Relaxed structures: Im-3m Li(100) on Fm-3m VH2(111)

3 cells of Li(100) on 5 of VH2(111), with [01-1] along [1-21]; the film is strained by +4.2% and +0.3% in the plane and −3.1% along its normal. The learned potential PET-MAD placed the film on the substrate, for up to three pairs of terminations. DFT then relaxed up to 6 Å on each side of the interface, with the rest of the substrate held and the rest of the film rigid, and the same atoms of each slab alone.

The interface (H40Li21V20), relaxed in r2SCAN+rVV10:
81
Lattice="0 5.1216 0 -7.3924 -2.5608 0 0 0 33.6" pbc="T T F"
H -4.435 -0.864 6.924
H -5.914 1.697 6.924
H -2.957 1.697 6.924
H 0 1.697 6.924
H -1.478 4.258 6.924
V -5.913 -0.009 7.692
V -2.956 -0.008 7.692
V -7.391 2.552 7.692
V -4.434 2.552 7.692
V -1.477 2.552 7.692
H -5.915 -1.716 8.218
H -4.437 0.845 8.218
H -1.48 0.845 8.218
H -2.958 3.406 8.218
H -0.001 3.406 8.218
H -5.916 -0.002 9.432
H -2.959 -0.002 9.432
H -4.437 2.558 9.432
H -1.48 2.558 9.432
H -0.002 5.119 9.432
V -5.916 -1.708 10.04
V -4.438 0.853 10.04
V -1.481 0.853 10.04
V -2.959 3.413 10.04
V -0.003 3.413 10.04
H -4.438 -0.856 10.632
H -5.916 1.705 10.632
H -2.96 1.705 10.632
H -0.003 1.705 10.632
H -1.481 4.265 10.632
H -5.914 -1.715 11.849
H -7.391 0.846 11.849
H -4.438 0.848 11.847
H -1.475 0.848 11.847
H -2.957 3.41 11.843
V -7.389 -0.861 12.44
V -4.436 -0.86 12.434
V -5.915 1.701 12.44
V -2.956 1.702 12.427
V -1.477 4.262 12.434
H -2.958 -0.006 13.046
H -4.436 2.556 13.041
H -1.48 2.555 13.038
H -5.914 -0.005 13.07
H -0.002 5.117 13.069
H -7.385 -0.866 14.288
H -4.447 -0.852 14.283
H -5.916 1.694 14.289
H -2.955 1.701 14.267
H -1.463 4.272 14.281
V -2.955 -0.005 14.847
V -4.442 2.553 14.833
V -1.468 2.556 14.829
V -5.932 -0.002 14.887
V -7.37 2.559 14.883
H -4.427 0.858 15.739
H -1.481 0.86 15.732
H -2.954 3.393 15.718
H -5.883 -1.709 15.764
H -0.029 3.411 15.759
Li -2.914 1.74 17.039
Li -4.415 -0.906 17.106
Li -1.415 4.211 17.104
Li -5.758 1.701 17.367
Li -0.066 1.708 17.364
Li -2.915 0.087 19.202
Li -5.624 -0.477 19.898
Li -2.969 2.567 19.932
Li -0.233 4.631 19.895
Li -2.947 -0.401 21.863
Li -5.411 2.16 21.863
Li -0.482 2.16 21.863
Li -5.413 -0.399 23.5
Li -2.949 2.162 23.5
Li -0.485 4.723 23.5
Li -2.95 -0.393 25.107
Li -5.414 2.168 25.107
Li -0.486 2.168 25.107
Li -5.417 -0.391 26.897
Li -2.953 2.169 26.897
Li -0.489 4.73 26.897

The strained slab of Im-3m Li(100) alone (Li21), relaxed in r2SCAN+rVV10:
21
Lattice="0 5.1216 0 -7.3924 -2.5608 0 0 0 24" pbc="T T F"
Li -5.424 -0.375 6.981
Li -2.96 2.191 6.971
Li -0.497 4.749 6.978
Li -2.95 -0.383 8.765
Li -5.424 2.174 8.758
Li -0.494 2.182 8.761
Li -5.414 -0.396 10.366
Li -2.957 2.168 10.363
Li -0.489 4.734 10.372
Li -2.953 -0.396 11.996
Li -5.417 2.164 11.996
Li -0.489 2.164 11.996
Li -5.42 -0.394 13.632
Li -2.956 2.167 13.632
Li -0.492 4.728 13.632
Li -2.956 -0.389 15.239
Li -5.42 2.172 15.239
Li -0.492 2.172 15.239
Li -5.423 -0.387 17.029
Li -2.959 2.174 17.029
Li -0.495 4.735 17.029
